Relaxed point defects in ZrPdGa2 (Cmcm)

Each is one defect in a periodic cell, named by the atoms that it adds and removes. Nearby atoms may have rearranged, and its site needn't be the most stable one. Unless it was free, the lattice is the bulk crystal's, which may come from another functional.

One Zr vacancy (Ga24Pd12Zr11), relaxed in r2SCAN:
47
Lattice="0 9.9499 0 6.3627 -4.9749 -6.334 -6.3627 4.9749 -6.334" pbc="T T T"
Ga 0 3.697 -12.349
Pd 0 7.903 -11.085
Ga 2.093 -1.286 -9.798
Ga 0 3.697 -9.82
Ga -2.093 8.664 -9.798
Ga 1.96 1.212 -9.306
Ga -1.96 11.161 -9.306
Ga 0 6.212 -9.172
Pd 4.212 2.017 -7.972
Pd -4.212 11.967 -7.972
Zr 4.247 -0.811 -7.933
Pd 0 2.059 -7.856
Zr -2.116 4.164 -7.902
Zr 2.116 4.164 -7.902
Pd -2.151 6.992 -7.863
Pd 2.151 6.992 -7.863
Zr -4.247 9.139 -7.933
Zr 0 9.157 -7.91
Ga 2.141 1.254 -6.68
Ga -2.141 11.204 -6.68
Ga 0 6.214 -6.636
Ga -4.403 6.186 -6.529
Ga 4.403 6.186 -6.529
Ga 2.109 -1.212 -6.032
Ga -4.269 3.689 -6.037
Ga 4.269 3.689 -6.037
Ga 0 3.766 -6.004
Ga -2.109 8.738 -6.032
Pd 4.203 -2.009 -4.751
Zr 0 0.801 -4.751
Zr 4.254 0.79 -4.751
Pd -2.136 2.936 -4.751
Pd 2.136 2.936 -4.751
Zr -2.141 5.797 -4.751
Zr 2.141 5.797 -4.751
Pd -4.203 7.941 -4.751
Pd 0 7.908 -4.751
Zr -4.254 10.74 -4.751
Ga 2.109 -1.212 -3.469
Ga 0 3.766 -3.497
Ga -2.109 8.738 -3.469
Ga 0 6.214 -2.865
Ga 2.141 1.254 -2.821
Ga -2.141 11.204 -2.821
Pd 0 2.059 -1.645
Zr 0 9.157 -1.591
Ga 0 6.212 -0.329

One Pd vacancy (Ga24Pd11Zr12), relaxed in r2SCAN:
47
Lattice="0 9.9499 0 6.3627 -4.9749 -6.334 -6.3627 4.9749 -6.334" pbc="T T T"
Ga 0 3.758 -12.394
Zr 0 0.686 -11.085
Ga 2.004 -1.177 -9.843
Ga 0 3.758 -9.776
Ga -2.004 8.773 -9.843
Ga 0 6.3 -9.259
Ga 2.14 1.293 -9.178
Ga -2.14 11.243 -9.178
Zr 4.237 -0.777 -7.956
Pd -2.096 7.062 -7.976
Pd 2.096 7.062 -7.976
Zr -4.237 9.173 -7.956
Pd 0 2.046 -7.879
Pd 4.266 2.087 -7.859
Zr -2.125 4.198 -7.879
Zr 2.125 4.198 -7.879
Zr 0 9.199 -7.871
Pd -4.266 12.037 -7.859
Ga 0 6.221 -6.671
Ga -4.223 6.268 -6.657
Ga 4.223 6.268 -6.657
Ga 2.146 1.239 -6.619
Ga -2.146 11.189 -6.619
Ga 2.141 -1.239 -6.029
Ga -4.359 3.798 -5.992
Ga 0 3.757 -6.012
Ga 4.359 3.798 -5.992
Ga -2.141 8.711 -6.029
Pd 4.268 -1.999 -4.751
Zr 0 0.831 -4.751
Zr 4.332 0.874 -4.751
Pd -2.166 2.962 -4.751
Pd 2.166 2.962 -4.751
Zr -2.124 5.803 -4.751
Zr 2.124 5.803 -4.751
Pd 0 7.923 -4.751
Pd -4.268 7.951 -4.751
Zr -4.332 10.824 -4.751
Ga 2.141 -1.239 -3.472
Ga 0 3.757 -3.489
Ga -2.141 8.711 -3.472
Ga 2.146 1.239 -2.882
Ga -2.146 11.189 -2.882
Ga 0 6.221 -2.83
Pd 0 2.046 -1.622
Zr 0 9.199 -1.63
Ga 0 6.3 -0.242

One Ga vacancy (Ga23Pd12Zr12), relaxed in r2SCAN:
47
Lattice="0 9.9499 0 6.3627 -4.9749 -6.334 -6.3627 4.9749 -6.334" pbc="T T T"
Zr 0 0.861 -11.075
Pd 0 7.912 -11.099
Ga 0 3.746 -10.074
Ga 2.146 -1.237 -9.793
Ga -2.146 8.712 -9.793
Ga 2.139 1.226 -9.19
Ga 0 6.186 -9.211
Ga -2.139 11.176 -9.19
Pd 0 2.079 -7.964
Zr -2.09 4.168 -7.965
Zr 2.09 4.168 -7.965
Pd 4.245 2.051 -7.886
Pd -2.121 7.017 -7.91
Pd 2.121 7.017 -7.91
Zr 0 9.164 -7.918
Pd -4.245 12.001 -7.886
Zr 4.331 -0.826 -7.836
Zr -4.331 9.124 -7.836
Ga 2.104 1.237 -6.655
Ga 0 6.207 -6.651
Ga -2.104 11.187 -6.655
Ga -4.289 6.277 -6.629
Ga 4.289 6.277 -6.629
Ga 2.118 -1.235 -6.027
Ga 0 3.739 -6.035
Ga -4.227 3.777 -6.02
Ga 4.227 3.777 -6.02
Ga -2.118 8.715 -6.027
Zr 4.219 0.816 -4.752
Pd -2.106 2.92 -4.754
Pd 2.106 2.92 -4.754
Pd 0 7.899 -4.758
Zr -4.219 10.766 -4.752
Pd 4.194 -2.026 -4.725
Zr 0 0.791 -4.745
Zr -2.112 5.757 -4.746
Zr 2.112 5.757 -4.746
Pd -4.194 7.924 -4.725
Ga 2.095 -1.25 -3.463
Ga 0 3.773 -3.463
Ga -2.095 8.7 -3.463
Ga 2.138 1.223 -2.853
Ga -2.138 11.173 -2.853
Ga 0 6.227 -2.816
Pd 0 1.991 -1.679
Zr 0 9.134 -1.551
Ga 0 5.979 -0.245
